Relaxed surfaces of KTaO3 (Pm-3m)

Miller indices refer to the conventional cell with roughly a = 4.0 Å. A slab's termination, or an adsorbate's site, needn't be the most stable one. Unless it was free, the lattice is the bulk crystal's, which may come from another functional.

A (211) slab (7 K, 21 O and 7 Ta atoms), relaxed in r2SCAN+rVV10:
35
Lattice="5.6303 0 0 0 6.8957 0 0 0 26.9372" pbc="T T F"
O 0.084 6.361 7.254
K 0.085 2.052 7.96
O 2.896 2.097 8.71
Ta 0.079 5.596 8.849
O 1.554 4.531 9.24
O 4.227 4.538 9.236
O 0.08 0.083 10.118
Ta 2.896 3.246 10.088
K 2.895 6.831 10.225
O 1.467 2.313 11.058
O 4.327 2.315 11.056
Ta 0.081 1.177 11.868
K 0.081 4.566 11.905
O 2.896 4.627 11.863
O 1.468 0.005 12.619
O 4.322 0.006 12.618
O 0.08 2.299 13.469
K 2.896 2.299 13.469
Ta 2.897 5.746 13.469
O 1.468 4.592 14.319
O 4.322 4.592 14.319
K 0.081 0.031 15.032
Ta 0.081 3.42 15.069
O 2.896 6.866 15.074
O 1.467 2.285 15.879
O 4.327 2.282 15.881
K 2.895 4.662 16.712
Ta 2.896 1.351 16.85
O 0.08 4.514 16.819
O 1.554 0.066 17.697
O 4.227 0.059 17.702
Ta 0.079 5.896 18.088
O 2.896 2.5 18.227
K 0.085 2.545 18.977
O 0.084 5.132 19.684

A (100) slab (8 K, 24 O and 8 Ta atoms), relaxed in r2SCAN+rVV10:
40
Lattice="5.6303 0 0 0 5.6303 0 0 0 31.4848" pbc="T T F"
K 0 0 7.55
O 2.815 0 7.607
Ta 2.815 0 9.383
O 1.36 1.422 9.575
O 4.271 1.422 9.575
O 1.36 4.208 9.575
O 4.271 4.208 9.575
Ta 0 2.815 9.903
K 0 0 11.679
O 2.815 0 11.699
O 0 2.815 11.726
K 2.815 2.815 11.654
Ta 2.815 0 13.568
O 1.404 1.411 13.718
O 4.226 1.411 13.718
O 1.404 4.219 13.718
O 4.226 4.219 13.718
Ta 0 2.815 13.881
K 0 0 15.743
O 2.815 0 15.732
K 2.815 2.815 15.742
O 0 2.815 15.753
Ta 2.815 0 17.604
O 1.411 1.404 17.767
O 4.219 1.404 17.767
O 1.411 4.226 17.767
O 4.219 4.226 17.767
Ta 0 2.815 17.917
K 0 0 19.831
O 2.815 0 19.759
O 0 2.815 19.786
K 2.815 2.815 19.806
Ta 2.815 0 21.582
O 1.455 1.393 21.91
O 4.175 1.393 21.91
O 1.455 4.238 21.91
O 4.175 4.238 21.91
Ta 0 2.815 22.102
O 0 2.815 23.878
K 2.815 2.815 23.934

A (210) slab (12 K, 36 O and 12 Ta atoms), relaxed in r2SCAN+rVV10:
60
Lattice="7.9624 0 0 0 8.9023 0 0 0 26.2427" pbc="T T F"
O 7.042 2.539 7.564
O 1.484 3.619 7.593
K 7.91 8.744 7.593
K 3.925 5.755 8.049
O 4.121 2.867 8.234
O 1.896 7.119 8.613
O 6.092 7.012 8.666
Ta 2.315 2.662 8.815
Ta 5.871 2.478 8.881
K 0.1 5.266 9.231
O 1.83 0.891 9.267
O 6 0.791 9.58
Ta 2.008 7.883 10.242
O 6.217 3.608 10.314
Ta 5.985 7.771 10.309
O 2.079 3.558 10.403
O 3.993 8.011 10.38
O 0.02 8.01 10.465
O 2.025 6.236 11.294
K 0.073 1.711 11.38
O 6.015 6.187 11.38
K 4.049 1.688 11.471
O 2.059 0.092 12.22
O 0.081 4.418 12.196
O 4.056 4.39 12.184
Ta 2.064 4.546 12.298
Ta 6.035 4.458 12.324
O 6.023 8.866 12.281
O 6.042 2.63 13.077
K 0.048 7.125 13.124
K 4.029 7.119 13.119
O 2.061 2.711 13.166
Ta 6.045 0.796 13.944
Ta 2.053 0.884 13.919
O 4.062 0.923 14.047
O 6.04 5.249 14.023
O 2.042 5.377 13.962
O 0.075 0.951 14.059
K 0.068 3.653 14.772
K 4.055 3.63 14.863
O 6.006 8.007 14.948
O 2.034 8.057 14.862
O 6.06 1.784 15.84
O 4.001 6.233 15.778
O 2.236 1.734 15.929
O 0.012 6.233 15.863
Ta 2.004 6.473 15.934
Ta 5.989 6.361 16.001
O 2.019 4.55 16.663
K 4.082 0.076 17.012
O 5.811 4.45 16.976
Ta 6.296 2.679 17.428
Ta 1.89 2.863 17.362
O 5.877 7.124 17.63
O 2.111 7.232 17.577
O 0.14 2.475 18.009
K 7.906 8.488 18.194
O 5.465 1.723 18.65
K 3.929 5.499 18.649
O 3.06 2.802 18.679

A (110) slab (6 K, 18 O and 6 Ta atoms), relaxed in r2SCAN+rVV10:
30
Lattice="3.9812 0 0 0 5.6303 0 0 0 32.4508" pbc="T T F"
O 1.991 1.21 7.884
K 0 2.782 8.623
O 0 5.44 9.237
Ta 1.991 0.142 9.319
O 1.991 3.97 10.38
O 1.991 1.303 10.74
O 0 2.837 12.023
Ta 1.991 2.944 11.978
K 0 0.069 12.057
O 1.991 4.318 13.327
O 1.991 1.477 13.453
O 0 0.026 14.823
Ta 1.991 0.131 14.821
K 0 2.902 14.806
O 1.991 4.23 16.189
O 1.991 1.415 16.262
K 0 0.087 17.645
O 0 2.842 17.628
Ta 1.991 2.946 17.63
O 1.991 4.292 18.998
O 1.991 1.503 19.124
O 0 0.022 20.428
K 0 2.884 20.394
Ta 1.991 0.128 20.473
O 1.991 4.118 21.71
O 1.991 1.155 22.071
Ta 1.991 2.957 23.132
O 0 2.625 23.213
K 0 5.597 23.828
O 1.991 4.025 24.566

A (100) slab (12 K, 36 O and 12 Ta atoms), relaxed in r2SCAN+rVV10 with the first 16 atoms held:
60
Lattice="5.6303 0 0 0 5.6303 0 0 0 39.4472" pbc="T T F"
Ta 2.815 0 17.733
O 1.408 1.408 17.733
O 4.223 1.408 17.733
Ta 0 2.815 17.733
O 1.408 4.223 17.733
O 4.223 4.223 17.733
K 0 0 19.724
O 2.815 0 19.724
O 0 2.815 19.724
K 2.815 2.815 19.724
Ta 2.815 0 21.714
O 1.408 1.408 21.714
O 4.223 1.408 21.714
Ta 0 2.815 21.714
O 1.408 4.223 21.714
O 4.223 4.223 21.714
K 0 0 7.58
O 2.815 0 7.652
Ta 2.815 0 9.428
O 1.358 1.425 9.598
O 4.273 1.425 9.598
O 1.358 4.206 9.598
O 4.273 4.206 9.598
Ta 0 2.815 9.91
K 0 0 11.705
O 2.815 0 11.746
O 0 2.815 11.738
K 2.815 2.815 11.682
Ta 2.815 0 13.648
O 1.397 1.419 13.727
O 4.233 1.419 13.727
O 1.397 4.212 13.727
O 4.233 4.212 13.727
Ta 0 2.815 13.828
K 0 0 15.737
O 2.815 0 15.745
O 0 2.815 15.741
K 2.815 2.815 15.736
K 0 0 23.711
O 2.815 0 23.707
O 0 2.815 23.702
K 2.815 2.815 23.71
Ta 2.815 0 25.62
O 1.418 1.397 25.72
O 4.212 1.397 25.72
O 1.418 4.234 25.72
O 4.212 4.234 25.72
Ta 0 2.815 25.799
O 2.815 0 27.71
O 0 2.815 27.702
K 2.815 2.815 27.742
K 0 0 27.766
Ta 2.815 0 29.537
O 1.458 1.39 29.849
O 4.173 1.39 29.849
O 1.458 4.24 29.849
O 4.173 4.24 29.849
Ta 0 2.815 30.019
O 0 2.815 31.796
K 2.815 2.815 31.868
